Computed properties of In3AlB8 (P6/mmm)

In3AlB8 was modelled from Mg3AlB8 (P6/mmm; itself a constructed crystal) by replacing Mg by In.

The geometry is from r2SCAN (VASP, 520 eV cutoff) under symmetry constraints. Values from PBEsol (GPAW), the machine-learned potential PET-MAD-S 1.6 and SG4 (VASP) follow a separate relaxation.

Computing times, on virtual CPUs of a shared Intel Xeon server
Method | k-points | One run
r2SCAN (VASP) | 12×12×2 | not given
r2SCAN (GPAW) | 12×12×2 | 2.1 min on 6 CPUs
PBEsol (GPAW) | 12×12×2 | 2.1 min on 2 CPUs
SG4 (VASP) | 12×12×2 | not given
PET-MAD-S 1.6 | n/a | under 1 s on 1 CPU
One run is the wall time to compute the 12-atom cell from scratch, at fixed geometry with those k-points, plus any analysis of its bands, orbitals and charges, which differs between methods.

A machine-learned potential finds that this structure, once disturbed, distorts and gains at least 42 meV per atom. SG4 is a GGA for solids, built on the semiclassical atom's expansion to fourth order. The density of states is a broadened average over interpolated bands, and can be 20% or more from the value at the Fermi level itself.

Hexagonal, P6/mmm (No. 191), with a = 3.068 Å, c = 16.915 Å
B 4h (1/3, 2/3, 0.1188), 4h (1/3, 2/3, 0.4101)
In 1a (0, 0, 0), 2e (0, 0, 0.2627)
Al 1b (0, 0, 1/2)

Property | r2SCAN | PBEsol | PET-MAD-S 1.6 | SG4
Formation energy (eV/atom) | 0.363 | 0.361 | 0.296 | 0.342
Volume per atom (Å³) | 11.49 | 11.04 | 10.96 | 10.84
Bulk modulus (GPa) | n/a | n/a | 152 | n/a
Density of states within 0.4 eV of E_F (states/eV per atom) | 0.26 | 0.29 | n/a | 0.27
Highest phonon at Γ (cm⁻¹) | n/a | 789 | 839 | n/a

It has no band gap in r2SCAN.

At 0 K, PBEsol finds it unstable, with imaginary vibration at the zone centre (down to 56i cm⁻¹). In r2SCAN it is unstable against its elements.